Relaxed structures: P2/c ZnWO4(110) on Cmc21 BaZnF4(010)

2 cells of ZnWO4(110) on 3 of BaZnF4(010), with [1-10] along [10-1]; the film is strained by +4.2% and −3.2% in the plane and +0.5% along its normal. The learned potential PET-MAD placed the film on the substrate, for up to three pairs of terminations. DFT then relaxed up to 6 Å on each side of the interface, with the rest of the substrate held and the rest of the film rigid, and the same atoms of each slab alone.

The interface (18 Ba, 72 F, 80 O, 20 W and 38 Zn atoms), relaxed in r2SCAN+rVV10:
228
Lattice="4.2128 5.7647 0 -8.4256 5.7647 0 0 0 53.76" pbc="T T F"
F -6.321 4.337 7.162
F -2.108 4.337 7.162
F 2.104 4.337 7.162
F -2.107 1.526 7.59
F -6.319 7.291 7.59
F -2.107 7.291 7.59
Ba -4.216 2.943 8.102
Ba -0.003 2.943 8.102
Ba -4.216 8.707 8.102
Zn -6.32 5.641 8.6
Zn -2.107 5.641 8.6
Zn 2.106 5.641 8.6
F -4.212 5.594 8.855
F 0.001 5.594 8.855
F -4.212 11.359 8.855
F -2.105 3.821 9.686
F 2.108 3.821 9.686
F -2.105 9.586 9.686
F -6.318 6.627 10.349
F -2.105 6.627 10.349
F 2.107 6.627 10.349
F 0.001 2.649 11.089
F -4.212 8.413 11.089
F 0.001 8.413 11.089
Zn -2.106 2.677 11.284
Zn -6.319 8.441 11.284
Zn -2.106 8.441 11.284
Ba -4.213 5.754 12.065
Ba 0 5.754 12.065
Ba -4.213 11.519 12.065
F -2.106 4.236 12.454
F 2.106 4.236 12.454
F -2.106 10.001 12.454
F -2.106 1.475 12.858
F -6.319 7.24 12.858
F -2.106 7.24 12.858
F -4.213 4.358 14.286
F 0 4.358 14.286
F -4.213 10.122 14.286
F 0 1.354 14.69
F -4.213 7.119 14.69
F 0 7.119 14.69
Ba -2.106 2.872 15.079
Ba -6.319 8.636 15.079
Ba -2.106 8.636 15.079
Zn -4.213 5.557 15.872
Zn 0 5.557 15.872
Zn -4.213 11.321 15.872
F -6.319 5.519 16.045
F -2.106 5.519 16.045
F 2.106 5.519 16.045
F -4.213 3.696 16.754
F 0 3.696 16.754
F -4.213 9.46 16.754
F 0 0.813 17.554
F -4.213 6.578 17.554
F 0 6.578 17.554
F -2.106 2.636 18.262
F -6.319 8.401 18.262
F -2.106 8.401 18.262
Zn 0 2.674 18.435
Zn -4.213 8.439 18.435
Zn 0 8.439 18.435
Ba -6.319 5.754 19.228
Ba -2.106 5.754 19.228
Ba 2.106 5.754 19.228
F -4.213 4.236 19.617
F 0 4.236 19.617
F -4.213 10.001 19.617
F 0 1.475 20.022
F -4.213 7.24 20.022
F 0 7.24 20.022
F -6.319 4.358 21.449
F -2.106 4.358 21.449
F 2.106 4.358 21.449
F -6.319 7.119 21.853
F -2.106 7.119 21.853
F 2.106 7.119 21.853
Ba -4.198 8.627 22.241
Ba -0.016 2.858 22.262
Ba -0.001 8.634 22.26
Zn 2.103 5.55 22.969
Zn -6.257 5.568 23.042
F -4.22 5.515 23.051
Zn -2.167 5.579 23.053
F -0.027 5.528 23.186
F -4.158 11.33 23.153
F -2.178 9.492 23.938
F 2.147 3.804 24.025
F -2.043 3.819 24.085
F 2.161 6.685 24.523
F -6.19 6.711 24.717
F -2.262 6.62 24.753
F 0.024 8.226 25.158
F 0.013 2.709 25.446
F -4.187 8.484 25.62
Zn -2.208 2.644 25.688
Zn -6.33 8.44 25.714
Zn -1.944 8.501 25.664
Ba 0.027 5.531 26.002
Ba -4.219 11.379 25.951
F -6.094 4.436 26.567
F 2.155 4.24 26.812
Ba -4.165 6.117 26.906
F -2.297 4.2 26.971
F 2.113 7.022 26.996
F -1.727 7.275 27.196
F -6.678 7.179 27.311
O -0.619 5.365 28.629
O -4.635 8.218 28.551
O -3.99 11.164 28.579
O -3.878 2.67 28.651
Zn -2.25 3.835 29.026
Zn -6.842 6.696 29.22
W -0.519 7.013 29.358
W -4.715 9.741 29.42
O -5.449 5.359 29.693
O -1.212 2.376 29.766
O 2.022 4.305 29.815
O -2.166 7.388 29.852
O -2.991 4.762 30.803
O 0.442 6.698 30.845
O 1.192 1.849 30.884
O -3.739 9.562 30.909
W -4.786 5.001 31.308
W -0.636 2.076 31.399
Zn 1.404 4.997 31.535
Zn -2.772 7.89 31.616
O -0.953 9.037 31.639
O 3.22 6.093 31.655
O -4.558 6.968 31.741
O -0.362 4.076 31.751
O -6.369 5.553 32.418
O -2.183 2.668 32.453
O -1.564 6.426 32.573
O -5.797 9.28 32.561
Zn 0.196 7.638 32.707
Zn -4.001 10.52 32.734
W -1.884 4.679 32.816
W -6.109 7.537 32.816
O -3.7 4.853 33.245
O 0.491 1.944 33.276
O 1.166 5.838 33.444
O -3.056 8.732 33.451
O -1.173 4.374 34.415
O -5.386 7.256 34.415
O 3.712 5.347 34.543
O -0.501 8.23 34.543
W 1.898 5.523 35.029
W -2.315 8.405 35.029
Zn -0.202 2.596 35.097
Zn -4.415 5.479 35.097
O 1.539 3.778 35.306
O -2.674 6.66 35.306
O -2.036 1.758 35.354
O -6.249 4.641 35.354
O -3.216 4.107 36.149
O 0.356 6.127 36.102
O -7.428 6.989 36.149
O -3.857 9.009 36.102
Zn -1.477 5.287 36.359
W 0.635 8.127 36.428
Zn -5.69 8.17 36.359
W -3.578 11.01 36.428
O 3.036 5.419 36.914
O -1.177 8.302 36.914
O -0.506 3.509 37.04
O -4.719 6.391 37.04
O -2.885 2.072 38.039
O -7.098 4.954 38.039
O 2 3.046 38.167
O -2.213 5.928 38.167
W 0.186 3.221 38.653
W -4.027 6.103 38.653
Zn 2.298 6.059 38.721
Zn -1.915 8.942 38.721
O -0.173 1.476 38.93
O -4.386 4.358 38.93
O 0.465 5.221 38.978
O -3.748 8.104 38.978
O -1.356 3.825 39.726
O -5.569 6.707 39.726
O -0.715 7.57 39.773
O -4.928 10.452 39.773
Zn -3.189 2.986 39.983
Zn -7.402 5.868 39.983
W -1.077 5.826 40.052
W -5.29 8.708 40.052
O 1.324 3.118 40.538
O -2.889 6 40.538
O 1.994 6.972 40.664
O -2.218 9.854 40.664
O -0.342 5.508 41.639
O -4.555 8.391 41.639
O 0.304 0.742 41.797
O -3.909 3.625 41.797
W 2.718 6.699 42.261
W -1.495 9.582 42.261
Zn 0.621 3.743 42.367
Zn -3.592 6.625 42.367
O -1.205 2.909 42.65
O 2.405 4.953 42.556
O -5.417 5.792 42.65
O -1.808 7.835 42.556
O 1.162 7.296 43.335
O -3.051 10.178 43.335
O -2.426 5.229 43.354
O -6.639 8.111 43.354
Zn -0.618 6.367 43.523
Zn -4.831 9.25 43.523
W -2.79 3.507 43.717
W -7.002 6.389 43.717
O -0.378 0.85 44.241
O -4.59 3.732 44.241
O 0.425 4.723 44.241
O -3.788 7.605 44.241
O -2.141 3.24 45.327
O -6.354 6.122 45.327
O -1.321 6.638 45.345
O -5.534 9.52 45.345
W 1.328 4.439 45.758
W -2.885 7.321 45.758
Zn -1.069 1.72 45.924
Zn -5.282 4.603 45.924
O 1.815 6.029 46.483
O -2.398 8.911 46.483
O 0.364 3.149 46.572
O -3.849 6.032 46.572

The strained slab of P2/c ZnWO4(110) alone (80 O, 20 W and 20 Zn atoms), relaxed in r2SCAN+rVV10:
120
Lattice="4.2128 5.7647 0 -8.4256 5.7647 0 0 0 32" pbc="T T F"
O -0.969 5.309 7.048
O -5.182 8.191 7.048
O 0.472 8.19 6.952
O -3.741 11.072 6.952
Zn -2.316 3.863 7.62
Zn -6.528 6.745 7.62
W -0.494 6.903 7.775
W -4.706 9.786 7.775
O -1.245 2.344 8.23
O 2.155 4.7 8.197
O -5.458 5.226 8.23
O -2.058 7.583 8.197
O 1.214 1.857 9.313
O -2.999 4.739 9.313
O 0.41 6.625 9.292
O -3.803 9.508 9.292
W -0.595 2.072 9.841
W -4.808 4.954 9.841
Zn 1.448 4.977 10.02
Zn -2.765 7.859 10.02
O -0.338 4.062 10.202
O 3.259 6.11 10.182
O -4.551 6.945 10.202
O -0.954 8.993 10.183
O -2.173 2.665 10.906
O -6.386 5.548 10.906
O -1.577 6.403 10.995
O -5.79 9.285 10.995
Zn 0.211 7.603 11.18
Zn -4.002 10.486 11.18
W -1.882 4.653 11.276
W -6.095 7.535 11.276
O 0.523 1.959 11.742
O -3.69 4.841 11.742
O 1.165 5.838 11.905
O -3.047 8.72 11.905
O -1.163 4.374 12.876
O -5.376 7.256 12.876
O 3.721 5.347 13.004
O -0.491 8.229 13.004
W 1.908 5.523 13.489
W -2.305 8.405 13.489
Zn -0.193 2.596 13.558
Zn -4.405 5.479 13.558
O -2.026 1.758 13.815
O 1.549 3.778 13.767
O -6.239 4.641 13.815
O -2.664 6.66 13.767
O -3.206 4.107 14.61
O 0.366 6.126 14.563
O -7.419 6.989 14.61
O -3.847 9.009 14.563
Zn -1.467 5.287 14.82
Zn -5.68 8.17 14.82
W 0.644 8.127 14.889
W -3.568 11.01 14.889
O 3.045 5.419 15.375
O -1.167 8.302 15.375
O -0.496 3.509 15.501
O -4.709 6.391 15.501
O -2.875 2.072 16.5
O -7.088 4.954 16.5
O 2.009 3.045 16.628
O -2.204 5.928 16.628
W 0.196 3.221 17.113
W -4.017 6.103 17.113
Zn 2.308 6.059 17.182
Zn -1.905 8.942 17.182
O -0.163 1.476 17.391
O -4.376 4.358 17.391
O 0.474 5.221 17.439
O -3.738 8.104 17.439
O -1.346 3.825 18.187
O -5.559 6.707 18.187
O -0.705 7.57 18.234
O -4.918 10.452 18.234
Zn -3.18 2.986 18.444
Zn -7.392 5.868 18.444
W -1.068 5.826 18.513
W -5.281 8.708 18.513
O 1.333 3.118 18.999
O -2.88 6 18.999
O 2.004 6.972 19.125
O -2.208 9.854 19.125
O -0.333 5.508 20.1
O -4.545 8.391 20.1
O 0.314 0.742 20.258
O -3.899 3.625 20.258
W 2.728 6.699 20.722
W -1.485 9.581 20.722
Zn 0.631 3.743 20.828
Zn -3.582 6.625 20.828
O 2.415 4.953 21.017
O -1.798 7.835 21.017
O -1.195 2.909 21.11
O -5.408 5.791 21.11
O -2.416 5.229 21.814
O 1.172 7.296 21.796
O -6.629 8.111 21.814
O -3.041 10.178 21.796
Zn -0.608 6.367 21.983
Zn -4.821 9.25 21.983
W -2.78 3.506 22.178
W -6.993 6.389 22.178
O -0.368 0.85 22.702
O -4.58 3.732 22.702
O 0.434 4.723 22.702
O -3.779 7.605 22.702
O -2.131 3.24 23.788
O -6.344 6.122 23.788
O -1.312 6.637 23.806
O -5.524 9.52 23.806
W 1.338 4.439 24.219
W -2.875 7.321 24.219
Zn -1.059 1.72 24.385
Zn -5.272 4.603 24.385
O 1.825 6.029 24.944
O -2.388 8.911 24.944
O 0.373 3.149 25.033
O -3.839 6.031 25.033

The interface (18 Ba, 72 F, 80 O, 20 W and 38 Zn atoms), relaxed in r2SCAN+rVV10:
228
Lattice="4.2128 5.7647 0 -8.4256 5.7647 0 0 0 53.76" pbc="T T F"
F -6.321 4.337 6.551
F -2.108 4.337 6.551
F 2.104 4.337 6.551
F -2.107 1.526 6.979
F -6.319 7.291 6.979
F -2.107 7.291 6.979
Ba -4.216 2.943 7.491
Ba -0.003 2.943 7.491
Ba -4.216 8.707 7.491
Zn -6.32 5.641 7.99
Zn -2.107 5.641 7.99
Zn 2.106 5.641 7.99
F -4.212 5.594 8.245
F 0.001 5.594 8.245
F -4.212 11.359 8.245
F -2.105 3.821 9.076
F 2.108 3.821 9.076
F -2.105 9.586 9.076
F -6.318 6.627 9.739
F -2.105 6.627 9.739
F 2.107 6.627 9.739
F 0.001 2.649 10.479
F -4.212 8.413 10.479
F 0.001 8.413 10.479
Zn -2.106 2.677 10.674
Zn -6.319 8.441 10.674
Zn -2.106 8.441 10.674
Ba -4.213 5.754 11.454
Ba 0 5.754 11.454
Ba -4.213 11.519 11.454
F -2.106 4.236 11.844
F 2.106 4.236 11.844
F -2.106 10.001 11.844
F -2.106 1.475 12.248
F -6.319 7.24 12.248
F -2.106 7.24 12.248
F -4.213 4.358 13.675
F 0 4.358 13.675
F -4.213 10.122 13.675
F 0 1.354 14.08
F -4.213 7.119 14.08
F 0 7.119 14.08
Ba -2.106 2.872 14.469
Ba -6.319 8.636 14.469
Ba -2.106 8.636 14.469
Zn -4.213 5.557 15.262
Zn 0 5.557 15.262
Zn -4.213 11.321 15.262
F -6.319 5.519 15.435
F -2.106 5.519 15.435
F 2.106 5.519 15.435
F -4.213 3.696 16.143
F 0 3.696 16.143
F -4.213 9.46 16.143
F 0 0.813 16.943
F -4.213 6.578 16.943
F 0 6.578 16.943
F -2.106 2.636 17.652
F -6.319 8.401 17.652
F -2.106 8.401 17.652
Zn 0 2.674 17.825
Zn -4.213 8.439 17.825
Zn 0 8.439 17.825
Ba -6.319 5.754 18.618
Ba -2.106 5.754 18.618
Ba 2.106 5.754 18.618
F -4.213 4.236 19.007
F 0 4.236 19.007
F -4.213 10.001 19.007
F 0 1.475 19.411
F -4.213 7.24 19.411
F 0 7.24 19.411
F -6.319 4.358 20.839
F -2.106 4.358 20.839
F 2.106 4.358 20.839
F -6.319 7.119 21.243
F -2.106 7.119 21.243
F 2.106 7.119 21.243
Ba -0.008 8.637 21.646
Ba 0.007 2.847 21.67
Ba -4.214 8.625 21.662
Zn -6.379 5.564 22.412
Zn -2.091 5.555 22.383
Zn 2.145 5.567 22.422
F -4.224 5.574 22.546
F -4.226 11.274 22.493
F 0.027 5.537 22.624
F -2.131 3.787 23.406
F 2.061 3.771 23.385
F -2.034 9.551 23.388
F -6.473 6.7 24.029
F -2.056 6.682 23.985
F 2.211 6.696 24.066
F -4.191 8.331 24.641
F -0.017 8.436 24.832
F -0.005 2.774 24.934
Zn -2.166 2.68 25.149
Zn -6.211 8.528 25.096
Zn -2.149 8.464 25.104
Ba -4.23 5.647 25.309
Ba -0.017 5.652 25.467
Ba 0.051 0.278 25.987
F -2.122 4.325 26.14
F -2.233 10.109 26.127
F 2.233 4.387 26.175
F -6.074 7.243 26.533
F -2.129 7.158 26.538
F 1.857 7.114 26.61
O -0.187 2.599 27.791
O -4.329 5.394 27.914
O -6.901 5.791 29.019
O -2.679 2.969 29.065
W -0.898 2.797 29.32
W -5.121 5.654 29.385
O -0.44 4.584 29.691
O 2.992 6.555 29.736
O -4.669 7.445 29.731
O -1.237 9.434 29.82
Zn 1.202 5.794 29.872
Zn -3.02 8.64 29.851
O 0.684 2.142 30.474
O -3.535 5.029 30.549
O -0.114 7.106 30.519
O -4.332 9.989 30.497
W -8.024 5.969 30.837
W -3.795 3.084 30.865
Zn -1.681 5.747 30.86
Zn -5.901 8.629 30.862
O -6.296 5.735 31.447
O -2.07 2.832 31.471
O 1.546 4.673 31.538
O -2.667 7.553 31.544
O -0.363 0.44 32.44
O -4.56 3.313 32.477
O -0.978 5.166 32.649
O -5.192 8.051 32.65
Zn -1.285 2.15 33.181
Zn -5.498 5.027 33.17
W 0.832 4.985 33.15
W -3.38 7.869 33.151
O 1.162 6.73 33.41
O -3.054 9.62 33.403
O 0.551 2.988 33.473
O -3.666 5.873 33.479
O -2.476 3.526 34.247
O 2.378 4.389 34.2
O -6.689 6.409 34.247
O -1.835 7.271 34.2
W -2.113 5.271 34.526
Zn -0.001 8.11 34.457
W -6.326 8.153 34.526
Zn -4.214 10.993 34.457
O -0.301 5.096 35.012
O -4.514 7.978 35.012
O -0.972 1.242 35.138
O -5.185 4.124 35.138
O 1.406 2.679 36.138
O -2.807 5.561 36.138
O 0.735 7.47 36.265
O -3.478 10.352 36.265
W -1.665 1.53 36.751
W -5.878 4.412 36.751
Zn 0.436 4.456 36.819
Zn -3.777 7.338 36.819
O -1.305 3.275 37.028
O -5.518 6.157 37.028
O 2.27 5.294 37.076
O -1.943 8.177 37.076
O -0.123 0.926 37.824
O -4.335 3.808 37.824
O -0.764 5.828 37.872
O -4.976 8.71 37.872
Zn -2.502 4.647 38.081
Zn -6.715 7.53 38.081
W -0.401 7.572 38.15
W -4.614 10.454 38.15
O 1.411 7.398 38.636
O -2.802 10.28 38.636
O 0.74 3.543 38.762
O -3.473 6.426 38.762
O 3.118 4.98 39.762
O -1.094 7.863 39.762
O -1.766 4.007 39.889
O -5.979 6.889 39.889
W 0.047 3.831 40.375
W -4.165 6.714 40.375
Zn 2.148 6.758 40.444
Zn -2.065 9.64 40.444
O -0.231 1.831 40.7
O -4.444 4.713 40.7
O 0.407 5.576 40.652
O -3.806 8.459 40.652
O 1.6 3.228 41.42
O -2.613 6.11 41.42
O -3.223 2.372 41.487
O -7.436 5.254 41.487
W -2.897 4.119 41.743
W -7.11 7.001 41.743
Zn -0.772 6.952 41.728
Zn -4.985 9.835 41.728
O -1.089 3.933 42.252
O -5.302 6.815 42.252
O 2.502 5.756 42.457
O -1.711 8.639 42.457
O 0.596 1.557 43.351
O -3.617 4.44 43.351
O 0.019 6.246 43.431
O -4.194 9.128 43.431
Zn -0.399 3.371 44.046
Zn -4.612 6.253 44.046
W 1.728 6 44.061
W -2.485 8.883 44.061
O -1.952 1.98 44.394
O 1.443 4.065 44.445
O -6.165 4.863 44.394
O -2.77 6.947 44.445
Zn -3.281 3.304 44.972
Zn -7.494 6.186 44.972
O -1.642 4.514 45.196
O 3.365 5.416 45.151
O -5.855 7.396 45.196
O -0.848 8.298 45.151
W -1.191 6.306 45.601
W -5.404 9.188 45.601
O 0.598 6.158 45.861
O -3.615 9.04 45.861
O 2.365 3.582 47.149
O -1.848 6.464 47.149

The strained slab of P2/c ZnWO4(110) alone (80 O, 20 W and 20 Zn atoms), relaxed in r2SCAN+rVV10:
120
Lattice="4.2128 5.7647 0 -8.4256 5.7647 0 0 0 33.6" pbc="T T F"
O -0.233 2.609 7.104
O -4.446 5.492 7.104
O -2.681 2.936 8.383
O -6.894 5.818 8.383
W -0.893 2.783 8.649
W -5.106 5.665 8.649
O -0.437 4.572 9.046
O -4.65 7.454 9.046
O 2.985 6.558 9.104
O -1.228 9.441 9.104
Zn 1.199 5.787 9.259
Zn -3.014 8.67 9.259
O 0.695 2.147 9.809
O -3.518 5.029 9.809
O -0.124 7.115 9.856
O -4.336 9.998 9.856
W -3.8 3.096 10.187
Zn -1.676 5.733 10.205
W -8.012 5.978 10.187
Zn -5.889 8.615 10.205
O -2.09 2.848 10.814
O -6.303 5.73 10.814
O 1.543 4.662 10.9
O -2.669 7.544 10.9
O -0.364 0.454 11.79
O -4.577 3.337 11.79
O -0.985 5.162 11.999
O -5.198 8.044 11.999
Zn -1.294 2.146 12.52
Zn -5.507 5.028 12.52
W 0.825 4.981 12.507
W -3.388 7.863 12.507
O 0.544 2.983 12.825
O -3.669 5.865 12.825
O 1.149 6.73 12.757
O -3.064 9.612 12.757
O 2.372 4.384 13.55
O -1.841 7.267 13.55
O -2.482 3.522 13.597
O -6.695 6.404 13.597
Zn -0.007 8.106 13.807
Zn -4.22 10.988 13.807
W -2.119 5.266 13.876
W -6.332 8.148 13.876
O -0.307 5.091 14.362
O -4.52 7.974 14.362
O -0.978 1.237 14.488
O -5.191 4.12 14.488
O 1.4 2.674 15.487
O -2.813 5.557 15.487
O 0.729 7.465 15.615
O -3.484 10.348 15.615
W -1.671 1.525 16.101
W -5.884 4.407 16.101
Zn 0.43 4.451 16.169
Zn -3.783 7.334 16.169
O -1.311 3.27 16.378
O 2.264 5.29 16.426
O -5.524 6.152 16.378
O -1.949 8.172 16.426
O -0.129 0.921 17.174
O -4.342 3.804 17.174
O -0.77 5.823 17.221
O -4.982 8.706 17.221
Zn -2.508 4.643 17.431
Zn -6.721 7.525 17.431
W -0.407 7.567 17.5
W -4.62 10.45 17.5
O 1.405 7.393 17.986
O -2.808 10.275 17.986
O 0.734 3.539 18.112
O -3.479 6.421 18.112
O 3.112 4.976 19.111
O -1.1 7.858 19.111
O -1.772 4.002 19.239
O -5.985 6.885 19.239
W 0.041 3.827 19.725
W -4.171 6.709 19.725
Zn 2.142 6.753 19.793
Zn -2.071 9.635 19.793
O 0.401 5.572 20.002
O -3.812 8.454 20.002
O -0.237 1.826 20.05
O -4.45 4.709 20.05
O -3.229 2.368 20.837
O 1.593 3.223 20.769
O -7.442 5.25 20.837
O -2.619 6.105 20.769
W -2.903 4.114 21.093
Zn -0.778 6.948 21.077
W -7.116 6.997 21.093
Zn -4.991 9.83 21.077
O -1.095 3.929 21.601
O -5.308 6.811 21.601
O 2.495 5.751 21.807
O -1.718 8.634 21.807
O 0.59 1.553 22.701
O -3.623 4.435 22.701
O 0.013 6.241 22.78
O -4.2 9.123 22.78
Zn -0.405 3.366 23.396
W 1.722 5.996 23.411
Zn -4.618 6.249 23.396
W -2.491 8.878 23.411
O -1.958 1.976 23.744
O -6.171 4.858 23.744
O 1.437 4.06 23.794
O -2.776 6.943 23.794
Zn -3.288 3.299 24.322
Zn -7.5 6.181 24.322
O -1.648 4.509 24.546
O 3.359 5.411 24.501
O -5.861 7.392 24.546
O -0.854 8.294 24.501
W -1.197 6.302 24.951
W -5.41 9.184 24.951
O 0.592 6.153 25.211
O -3.621 9.036 25.211
O 2.359 3.577 26.499
O -1.854 6.46 26.499
